Relaxed structures from a DFT study of B on C's site next to B on C's site in C (Fd-3m)

They can include metastable forms and reference structures, such as a clean host or a free molecule. Learned potentials proposed many of the starting structures, and made any amorphous part.

A periodic cell (B2C254), relaxed in HSE06:
256
Lattice="-7.0907 7.0907 7.0907 7.0907 -7.0907 7.0907 7.0907 7.0907 -7.0907" pbc="T T T"
C 5.316 7.092 -5.317
C 4.43 6.204 -4.432
C 7.961 6.189 -4.377
C 6.202 7.978 -4.431
C 7.09 3.542 -3.543
C 5.314 5.318 -3.543
C 8.86 5.304 -3.53
C 7.076 7.088 -3.53
C 5.316 8.864 -3.545
C 9.749 2.657 -2.658
C 4.43 4.432 -2.66
C 4.43 7.977 -2.658
C 7.977 4.422 -2.65
C 6.194 6.205 -2.65
C 10.635 1.772 -1.773
C 5.318 3.546 -1.774
C 8.863 3.54 -1.767
C 3.544 5.321 -1.775
C 7.089 5.317 -1.769
C 1.772 7.091 -1.773
C 5.312 7.091 -1.767
C 3.544 8.863 -1.773
C 9.749 0.886 -0.886
C 4.433 2.661 -0.89
C 7.978 2.656 -0.885
C 11.521 2.659 -0.886
C 2.659 4.438 -0.892
C 6.204 4.431 -0.885
C 9.75 4.426 -0.881
C 0.887 6.205 -0.887
C 4.428 6.206 -0.885
C 7.976 6.204 -0.884
C 2.658 7.977 -0.886
C 6.198 7.977 -0.881
C 0.887 9.749 -0.887
C 4.431 9.748 -0.886
C 2.662 11.517 -0.892
C 7.092 0 -0.001
C 10.635 0 0
C 1.769 1.788 -0.015
C 5.327 1.772 -0.01
C 8.863 1.771 0.001
C 7.092 3.545 0
C 10.635 3.543 0.003
C 3.544 3.555 -0.01
C 1.772 5.32 -0.001
C 5.318 5.32 0
C 0.001 7.091 0.001
C 3.543 7.091 0.001
C 1.773 8.863 0
C 5.316 8.862 0.003
C 1.773 12.397 -0.013
C 9.749 -0.886 0.887
C 13.293 -0.885 0.887
C 0.87 0.942 0.87
C 4.446 0.89 0.87
C 7.977 0.886 0.886
C 11.521 0.887 0.886
C 2.662 2.674 0.87
C 6.207 2.66 0.884
C 9.749 2.658 0.888
C 0.885 4.434 0.885
C 4.432 4.435 0.884
C 7.977 4.432 0.887
C -0.887 6.205 0.887
C 2.658 6.205 0.886
C 6.204 6.205 0.887
C 0.887 7.977 0.887
C 4.43 7.977 0.888
C -0.887 9.749 0.887
C 2.659 9.749 0.886
C 0.887 11.52 0.887
B 1.63 -0.142 1.63
C 3.561 1.789 1.717
C 7.092 -1.773 1.772
C 10.635 -1.772 1.773
C 5.319 0 1.772
C 8.863 0 1.773
C -0.015 1.788 1.769
C 7.091 1.773 1.772
C 10.635 1.773 1.773
C 1.772 3.547 1.772
C 8.863 3.545 1.773
C 5.323 3.551 1.769
C -0.001 5.32 1.772
C 3.545 5.319 1.772
C 7.092 5.32 1.772
C -1.773 7.091 1.772
C 1.772 7.091 1.773
C 5.317 7.091 1.773
C 0 8.863 1.773
C 3.545 8.863 1.773
C 1.774 10.635 1.774
C -0.012 12.397 1.773
C 9.749 -2.659 2.658
C 4.446 -0.902 2.662
C 7.977 -0.886 2.658
C 6.205 0.885 2.658
C 9.749 0.886 2.659
C 0.87 2.674 2.662
C 4.443 2.671 2.658
C 7.977 2.659 2.659
C -0.892 4.438 2.659
C 2.657 4.433 2.658
C 6.207 4.435 2.659
C 0.886 6.205 2.658
C 4.431 6.205 2.659
C -0.886 7.977 2.658
C 2.659 7.977 2.659
C 0.886 9.749 2.659
C -0.892 11.517 2.663
C 2.659 11.521 2.659
B 2.801 1.029 2.801
C 10.635 -3.545 3.544
C 5.327 -1.782 3.545
C 8.863 -1.771 3.543
C 7.091 0 3.545
C 10.635 0.001 3.545
C 5.32 1.772 3.544
C 8.863 1.772 3.544
C 3.544 3.548 3.544
C 7.091 3.546 3.544
C -0.01 3.555 3.545
C -1.775 5.321 3.544
C 1.772 5.319 3.545
C 5.318 5.319 3.544
C 0.001 7.091 3.543
C 3.544 7.091 3.545
C -1.773 8.863 3.544
C 1.773 8.863 3.545
C 3.546 10.634 3.546
C 3.561 -0.055 3.561
C 1.717 1.789 3.561
C 9.749 -4.431 4.43
C 4.433 -2.662 4.433
C 7.978 -2.657 4.428
C 2.662 -0.902 4.446
C 6.207 -0.889 4.432
C 9.749 -0.885 4.43
C 0.87 0.89 4.446
C 4.443 0.886 4.444
C 7.977 0.886 4.431
C -0.89 2.661 4.433
C 2.658 2.671 4.444
C 6.206 2.66 4.432
C 9.749 2.658 4.43
C -2.66 4.432 4.43
C 0.884 4.435 4.432
C 4.432 4.434 4.432
C 7.977 4.431 4.431
C -4.432 6.204 4.431
C -0.885 6.206 4.428
C 2.658 6.205 4.431
C 6.204 6.205 4.431
C -2.658 7.977 4.43
C 0.888 7.977 4.43
C 4.43 7.977 4.43
C -0.887 9.748 4.431
C 7.09 -5.316 5.314
C 5.318 -3.547 5.318
C 8.863 -3.539 5.312
C 3.544 -1.782 5.327
C 7.092 -1.772 5.318
C 1.772 0 5.32
C 5.323 -0.004 5.324
C -0.01 1.772 5.327
C 3.544 1.772 5.32
C 7.091 1.772 5.318
C -1.774 3.546 5.318
C 5.317 3.545 5.317
C 8.863 3.542 5.315
C 1.769 3.551 5.324
C -3.543 5.318 5.314
C 0 5.32 5.318
C 3.544 5.319 5.318
C 7.09 5.318 5.316
C -5.317 7.092 5.316
C -1.767 7.091 5.312
C 1.773 7.091 5.318
C 5.315 7.091 5.315
C -3.545 8.864 5.316
C 0.003 8.862 5.316
C 7.977 -4.422 6.194
C 6.204 -2.658 6.204
C 4.432 -0.889 6.207
C 2.657 0.885 6.206
C 6.207 0.886 6.207
C 0.884 2.66 6.207
C 4.432 2.66 6.206
C -0.885 4.431 6.204
C 2.659 4.435 6.207
C 6.204 4.432 6.205
C -2.65 6.205 6.195
C 0.887 6.205 6.204
C 4.431 6.205 6.204
C -4.432 7.978 6.202
C -0.881 7.977 6.198
C 6.198 7.981 6.198
C 5.314 -5.316 7.09
C 7.089 -3.542 7.089
C 1.772 -1.773 7.092
C 5.318 -1.772 7.092
C -0.001 0 7.092
C 3.545 0 7.091
C 1.772 1.773 7.091
C 5.318 1.772 7.091
C -3.543 3.542 7.09
C 0 3.545 7.092
C 3.544 3.546 7.091
C 7.09 3.544 7.09
C -1.769 5.317 7.089
C 1.772 5.32 7.092
C 5.316 5.318 7.09
C -3.53 7.087 7.076
C 7.078 7.091 7.078
C 6.194 -4.422 7.977
C 4.428 -2.657 7.978
C 2.658 -0.886 7.978
C 0.886 0.886 7.978
C 4.431 0.886 7.977
C -0.885 2.656 7.978
C 2.658 2.659 7.977
C -2.65 4.422 7.977
C 0.887 4.432 7.977
C 4.431 4.431 7.978
C -4.377 6.188 7.961
C -0.885 6.204 7.976
C 5.312 -3.54 8.863
C 3.543 -1.771 8.863
C 1.772 0 8.863
C 0.001 1.771 8.863
C 3.544 1.772 8.863
C -1.767 3.54 8.863
C 1.773 3.545 8.863
C 5.315 3.542 8.863
C -3.53 5.304 8.86
C 4.43 -4.431 9.749
C 2.658 -2.659 9.749
C 0.887 -0.886 9.75
C 4.43 -0.885 9.749
C -0.886 0.886 9.749
C 2.659 0.886 9.749
C -2.658 2.657 9.75
C 0.888 2.658 9.749
C 4.43 2.658 9.75
C -0.881 4.426 9.75
C 3.544 -3.545 10.635
C 1.773 -1.772 10.635
C 0 0 10.635
C 3.545 0.001 10.635
C -1.773 1.772 10.635
C 1.773 1.773 10.635
C 0.003 3.543 10.635
C 0.886 0.887 11.521
C -0.887 2.659 11.521
C 0.887 -0.885 13.293

A periodic cell (B2C254, charge -1, net moment 1 μB), relaxed in HSE06:
256
Lattice="-7.0907 7.0907 7.0907 7.0907 -7.0907 7.0907 7.0907 7.0907 -7.0907" pbc="T T T"
C 6.205 6.206 -6.203
C 7.081 5.309 -5.31
C 5.318 7.092 -5.317
C 4.431 6.205 -4.432
C 7.953 6.181 -4.393
C 7.089 3.543 -3.544
C 5.315 5.317 -3.544
C 8.857 5.308 -3.534
C 7.08 7.085 -3.534
C 9.749 2.658 -2.659
C 4.43 4.432 -2.66
C 7.978 4.424 -2.652
C 6.196 6.206 -2.651
C 4.43 7.977 -2.659
C 3.545 1.773 -1.773
C 10.635 1.772 -1.773
C 5.318 3.545 -1.774
C 8.862 3.54 -1.768
C 3.544 5.321 -1.775
C 7.089 5.317 -1.77
C 1.772 7.091 -1.773
C 5.312 7.09 -1.768
C 3.544 8.863 -1.773
C 2.659 0.886 -0.886
C 9.749 0.886 -0.886
C 4.432 2.66 -0.889
C 7.978 2.656 -0.885
C 11.521 2.659 -0.886
C 2.659 4.437 -0.892
C 6.204 4.432 -0.886
C 9.75 4.427 -0.881
C 0.887 6.205 -0.886
C 4.429 6.206 -0.885
C 2.658 7.977 -0.886
C 6.199 7.978 -0.881
C 0.886 9.749 -0.887
C 4.431 9.748 -0.886
C 2.659 11.515 -0.894
C 7.091 0 -0.001
C 10.636 0 0
C 1.767 1.785 -0.01
C 5.326 1.771 -0.008
C 8.863 1.771 0.001
C 7.091 3.545 0
C 10.634 3.544 0.002
C 3.543 3.553 -0.008
C 1.772 5.319 -0.001
C 5.317 5.319 0
C 0.002 7.091 0.002
C 3.543 7.091 0.001
C 1.772 8.864 0
C 5.316 8.862 0.003
C 0 10.637 0.001
C 6.204 -0.886 0.886
C 9.749 -0.885 0.887
C 0.863 0.925 0.863
C 4.441 0.892 0.874
C 7.977 0.886 0.887
C 11.522 0.886 0.886
C 2.664 2.669 0.874
C 6.207 2.66 0.884
C 9.749 2.658 0.888
C 0.886 4.432 0.886
C 4.432 4.434 0.884
C 7.977 4.432 0.887
C -0.886 6.205 0.887
C 2.658 6.205 0.887
C 6.204 6.205 0.887
C 0.887 7.977 0.887
C 4.43 7.977 0.888
C -0.887 9.749 0.886
C 2.659 9.75 0.886
C 0.887 11.523 0.888
B 1.706 -0.067 1.706
C 3.568 1.796 1.734
C 7.091 -1.773 1.772
C 10.636 -1.772 1.773
C 5.317 0 1.772
C 8.863 0 1.773
C -0.01 1.785 1.767
C 7.09 1.773 1.772
C 10.635 1.772 1.773
C 1.772 3.545 1.772
C 8.863 3.545 1.773
C 5.325 3.553 1.772
C -0.001 5.319 1.772
C 3.545 5.318 1.772
C 7.092 5.32 1.773
C -1.773 7.091 1.772
C 1.772 7.091 1.773
C 5.317 7.091 1.773
C 0 8.864 1.773
C 3.544 8.863 1.773
C 1.773 10.637 1.773
C 2.659 -2.658 2.659
C 9.749 -2.659 2.658
C 4.441 -0.898 2.664
C 7.977 -0.886 2.658
C -0.886 0.886 2.659
C 6.203 0.886 2.658
C 9.749 0.886 2.659
B 2.725 0.953 2.725
C 0.874 2.669 2.664
C 4.44 2.668 2.65
C 7.976 2.659 2.659
C -0.892 4.437 2.66
C 2.658 4.431 2.658
C 6.208 4.436 2.658
C 0.886 6.205 2.658
C 4.431 6.204 2.659
C -0.887 7.977 2.658
C 2.658 7.977 2.659
C 0.886 9.75 2.659
C -0.894 11.515 2.659
C 3.545 -3.546 3.545
C 10.635 -3.546 3.545
C 5.326 -1.78 3.543
C 8.863 -1.771 3.543
C 7.09 0 3.545
C 10.635 0.001 3.545
C -1.774 1.773 3.545
C 5.316 1.771 3.544
C 8.863 1.772 3.544
C 3.543 3.544 3.544
C 7.091 3.546 3.545
C -0.008 3.553 3.543
C -1.775 5.321 3.544
C 1.772 5.318 3.545
C 5.318 5.318 3.545
C 0.001 7.091 3.543
C 3.544 7.091 3.544
C -1.774 8.863 3.545
C 1.773 8.863 3.545
C 3.568 -0.039 3.568
C 1.734 1.796 3.568
C 9.749 -4.431 4.43
C 4.432 -2.662 4.433
C 7.978 -2.657 4.429
C 2.664 -0.898 4.441
C 6.207 -0.888 4.433
C 9.749 -0.885 4.43
C 0.874 0.892 4.441
C 4.44 0.878 4.441
C 7.976 0.886 4.431
C -0.889 2.66 4.433
C 2.65 2.668 4.441
C 6.203 2.658 4.431
C 9.749 2.657 4.429
C -2.66 4.432 4.43
C 0.884 4.434 4.433
C 4.43 4.431 4.431
C 7.977 4.431 4.431
C -4.432 6.205 4.431
C -0.885 6.206 4.429
C 2.658 6.204 4.431
C 6.203 6.205 4.431
C -2.659 7.977 4.43
C 0.888 7.977 4.43
C 4.429 7.977 4.429
C -0.887 9.748 4.431
C 7.089 -5.316 5.315
C 5.318 -3.546 5.318
C 8.862 -3.54 5.313
C 3.543 -1.78 5.326
C 7.091 -1.772 5.318
C 1.772 0 5.317
C 5.325 0 5.325
C -0.008 1.771 5.326
C 3.543 1.771 5.317
C 7.091 1.772 5.318
C -1.774 3.545 5.318
C 5.317 3.545 5.317
C 8.864 3.541 5.314
C 1.772 3.553 5.325
C -3.544 5.317 5.315
C 0 5.319 5.318
C 3.545 5.318 5.318
C 7.091 5.319 5.318
C -5.318 7.092 5.318
C -1.768 7.09 5.313
C 1.773 7.091 5.318
C 5.314 7.092 5.314
C 0.002 8.862 5.316
C 7.978 -4.424 6.196
C 6.204 -2.658 6.204
C 0.886 -0.886 6.205
C 4.432 -0.888 6.207
C 2.658 0.886 6.204
C 6.208 0.885 6.208
C 0.884 2.66 6.207
C 4.43 2.658 6.204
C -0.886 4.432 6.204
C 2.657 4.436 6.208
C 6.204 4.432 6.205
C -6.203 6.206 6.205
C -2.652 6.206 6.196
C 0.886 6.205 6.205
C 4.431 6.205 6.204
C -0.882 7.978 6.199
C 6.197 7.977 6.197
C 7.081 -7.082 7.081
C 5.315 -5.316 7.089
C 7.089 -3.543 7.089
C 1.772 -1.773 7.092
C 5.317 -1.772 7.092
C -0.001 0 7.092
C 3.545 0 7.091
C 1.772 1.773 7.091
C 5.318 1.772 7.091
C -3.544 3.543 7.089
C 0 3.545 7.092
C 3.545 3.546 7.091
C -5.31 5.309 7.081
C -1.771 5.317 7.089
C 1.773 5.32 7.093
C 5.318 5.319 7.091
C -3.534 7.085 7.081
C 6.196 -4.424 7.979
C 4.429 -2.657 7.978
C 2.658 -0.886 7.977
C 0.886 0.886 7.977
C 4.431 0.886 7.977
C -0.885 2.656 7.978
C 2.658 2.659 7.977
C -2.652 4.424 7.979
C 0.886 4.432 7.978
C 4.431 4.431 7.977
C -4.394 6.181 7.954
C 5.312 -3.54 8.862
C 3.543 -1.771 8.863
C 1.772 0 8.863
C 0.001 1.771 8.863
C 3.544 1.772 8.863
C -1.768 3.54 8.862
C 1.773 3.545 8.863
C 5.314 3.541 8.864
C -3.534 5.308 8.858
C 4.43 -4.431 9.75
C 2.658 -2.659 9.75
C 0.887 -0.885 9.75
C 4.43 -0.885 9.75
C -0.887 0.886 9.75
C 2.658 0.886 9.749
C -2.659 2.658 9.75
C 0.888 2.658 9.75
C 4.429 2.657 9.749
C -0.882 4.427 9.75
C 3.544 -3.546 10.635
C 1.772 -1.772 10.636
C 0 0 10.636
C 3.544 0.001 10.636
C -1.774 1.772 10.635
C 1.773 1.772 10.636
C 0.002 3.544 10.635
C 0.886 0.886 11.522
C -0.887 2.659 11.521

A periodic cell (B2C254, charge -2), relaxed in HSE06:
256
Lattice="-7.0907 7.0907 7.0907 7.0907 -7.0907 7.0907 7.0907 7.0907 -7.0907" pbc="T T T"
C 6.208 6.206 -6.203
C 7.087 5.314 -5.31
C 5.32 7.091 -5.318
C 4.432 6.205 -4.432
C 7.947 6.187 -4.402
C 7.09 3.545 -3.545
C 10.632 3.54 -3.541
C 5.316 5.317 -3.544
C 8.855 5.314 -3.543
C 3.545 7.09 -3.546
C 7.079 7.08 -3.534
C 5.318 8.862 -3.547
C 6.205 2.659 -2.66
C 9.751 2.655 -2.655
C 4.43 4.432 -2.66
C 7.98 4.427 -2.654
C 2.659 6.205 -2.659
C 4.43 7.977 -2.658
C 6.194 6.208 -2.649
C 3.542 1.777 -1.778
C 7.091 1.772 -1.773
C 10.634 1.771 -1.772
C 5.317 3.546 -1.772
C 8.862 3.542 -1.769
C 3.544 5.318 -1.772
C 7.089 5.317 -1.771
C 1.772 7.091 -1.773
C 5.311 7.089 -1.767
C 3.545 8.862 -1.774
C 2.667 0.891 -0.89
C 6.206 0.887 -0.888
C 9.75 0.885 -0.885
C 4.432 2.66 -0.887
C 7.978 2.658 -0.885
C 11.521 2.659 -0.886
C 2.658 4.431 -0.887
C 6.204 4.432 -0.886
C 0.887 6.204 -0.885
C 4.428 6.205 -0.883
C 2.658 7.977 -0.886
C 6.203 7.977 -0.885
C 2.648 11.511 -0.898
C 7.09 0 0
C 10.636 0 0
C 1.764 1.776 -0.004
C 5.323 1.777 0.003
C 8.863 1.771 0.001
C 3.543 3.544 0.001
C 7.092 3.547 0.001
C 1.772 5.318 0
C 5.316 5.318 0.001
C 0.001 7.091 0.001
C 3.543 7.09 0.002
C 1.773 8.864 0
C 1.755 12.379 -0.03
C 6.202 -0.886 0.886
C 9.749 -0.886 0.887
C 0.856 0.916 0.869
C 4.434 0.891 0.878
C 7.976 0.886 0.886
C 11.523 0.886 0.886
C 2.657 2.655 0.887
C 6.208 2.663 0.885
C 9.749 2.659 0.886
C 0.886 4.431 0.886
C 4.431 4.431 0.886
C 7.978 4.433 0.886
C -0.887 6.204 0.886
C 2.658 6.204 0.887
C 6.204 6.205 0.886
C 0.887 7.977 0.886
C 4.431 7.977 0.887
C 2.659 9.752 0.886
C 0.882 11.519 0.878
C 7.09 -1.773 1.772
C 10.636 -1.772 1.772
B 1.75 0.022 1.794
C 5.313 -0.001 1.771
C 8.863 -0.001 1.772
C -0.012 1.784 1.761
C 3.549 1.776 1.781
C 7.09 1.773 1.772
C 10.636 1.772 1.772
C 1.772 3.543 1.773
C 5.321 3.549 1.774
C 8.863 3.546 1.772
C 0 5.318 1.772
C 3.544 5.318 1.772
C 7.092 5.319 1.773
C -1.773 7.091 1.772
C 1.773 7.091 1.772
C 5.318 7.091 1.772
C 0 8.864 1.772
C 3.545 8.864 1.772
C 1.774 10.64 1.771
C 2.667 -2.662 2.663
C 6.206 -2.661 2.66
C 9.75 -2.658 2.657
C 4.434 -0.895 2.663
C 7.976 -0.886 2.658
C -0.886 0.887 2.659
C 2.676 0.916 2.689
C 6.202 0.885 2.657
C 9.749 0.885 2.657
C 0.886 2.659 2.659
C 4.436 2.664 2.656
C 7.976 2.658 2.657
C -0.888 4.433 2.659
C 2.658 4.431 2.659
C 6.205 4.434 2.657
C -2.66 6.205 2.659
C 0.888 6.205 2.657
C 4.43 6.204 2.657
C -0.886 7.977 2.657
C 2.659 7.977 2.658
C 0.888 9.751 2.657
C -0.892 11.518 2.656
C 7.091 -3.545 3.545
C 10.634 -3.544 3.543
C 5.323 -1.769 3.55
C 8.863 -1.771 3.544
C 3.549 0.008 3.548
C 7.09 0 3.545
C 5.318 1.773 3.545
C 8.864 1.769 3.541
C 0.001 3.545 3.544
C 3.546 3.547 3.547
C 7.091 3.546 3.544
C 10.635 3.544 3.544
C -1.772 5.318 3.544
C 1.773 5.318 3.545
C 5.316 5.319 3.543
C -3.546 7.09 3.546
C 0.003 7.09 3.541
C 3.544 7.091 3.544
C -1.773 8.863 3.544
C 1.772 8.864 3.545
C 5.317 8.862 3.545
C 1.783 1.784 3.557
C 6.204 -4.432 4.431
C 9.751 -4.428 4.428
C 4.432 -2.659 4.432
C 7.978 -2.657 4.43
C 2.657 -0.885 4.427
C 6.208 -0.888 4.435
C 0.886 0.887 4.431
C 4.436 0.883 4.437
C 7.976 0.885 4.43
C -0.887 2.659 4.431
C 2.655 2.669 4.442
C 6.204 2.659 4.431
C 9.747 2.653 4.425
C -2.66 4.433 4.431
C 0.886 4.433 4.433
C 4.431 4.433 4.431
C 7.976 4.43 4.429
C -4.432 6.204 4.434
C -0.881 6.206 4.425
C 2.658 6.204 4.431
C 6.2 6.203 4.428
C -2.658 7.978 4.429
C 0.887 7.977 4.43
C 4.429 7.976 4.43
C 7.09 -5.318 5.317
C 5.317 -3.545 5.318
C 8.862 -3.542 5.314
C 3.543 -1.771 5.316
C 7.092 -1.771 5.319
C 1.772 0 5.316
C 5.321 0.001 5.322
C 0.001 1.772 5.318
C 3.546 1.774 5.32
C 7.091 1.772 5.318
C -1.773 3.545 5.318
C 5.318 3.546 5.318
C 8.866 3.535 5.307
C 1.774 3.552 5.324
C -3.545 5.318 5.318
C 0.001 5.318 5.317
C 3.545 5.319 5.319
C 7.086 5.321 5.313
C -5.317 7.089 5.322
C -1.763 7.087 5.307
C 1.772 7.091 5.318
C 5.314 7.092 5.314
C 7.98 -4.426 6.199
C 2.658 -2.659 6.204
C 6.204 -2.658 6.205
C 0.886 -0.886 6.203
C 4.431 -0.886 6.204
C 2.658 0.886 6.203
C 6.205 0.885 6.206
C -2.66 2.659 6.205
C 0.886 2.66 6.205
C 4.431 2.659 6.205
C 7.976 2.657 6.202
C -0.887 4.433 6.205
C 2.658 4.435 6.208
C 6.203 4.431 6.204
C -2.648 6.215 6.193
C 0.886 6.205 6.204
C 4.432 6.205 6.204
C 7.972 6.196 6.201
C 6.199 7.974 6.199
C 7.087 -7.082 7.086
C 5.316 -5.316 7.09
C 3.544 -3.544 7.09
C 7.089 -3.543 7.09
C 1.772 -1.772 7.09
C 5.316 -1.771 7.09
C 0 -0.001 7.09
C 3.544 0 7.09
C -1.772 1.771 7.091
C 1.773 1.772 7.09
C 5.316 1.771 7.092
C -3.545 3.546 7.09
C 0.001 3.544 7.091
C 3.545 3.547 7.092
C 7.086 3.54 7.094
C -1.774 5.318 7.09
C 1.773 5.32 7.092
C 5.319 5.32 7.092
C -3.516 7.108 7.061
C 6.194 -4.421 7.98
C 4.428 -2.655 7.978
C 2.658 -0.886 7.977
C 0.888 0.885 7.977
C 4.43 0.885 7.976
C -0.881 2.653 7.979
C 2.658 2.659 7.977
C 6.2 2.655 7.976
C -2.648 4.42 7.988
C 0.886 4.432 7.977
C 4.432 4.432 7.977
B -4.41 6.182 7.955
C 5.311 -3.539 8.861
C 3.543 -1.771 8.863
C 1.773 -0.001 8.863
C 0.003 1.769 8.863
C 3.544 1.771 8.864
C -1.763 3.535 8.86
C 1.772 3.546 8.863
C 5.314 3.542 8.864
C -3.516 5.288 8.88
C 4.43 -4.431 9.749
C 2.658 -2.659 9.75
C 0.887 -0.886 9.75
C -0.886 0.885 9.75
C 2.659 0.886 9.75
C 0.887 2.658 9.75
C 4.429 2.658 9.748
C -2.658 2.657 9.75
C 1.773 -1.773 10.637
C 0 0 10.636
C 1.772 1.773 10.636
C 0.888 0.885 11.524
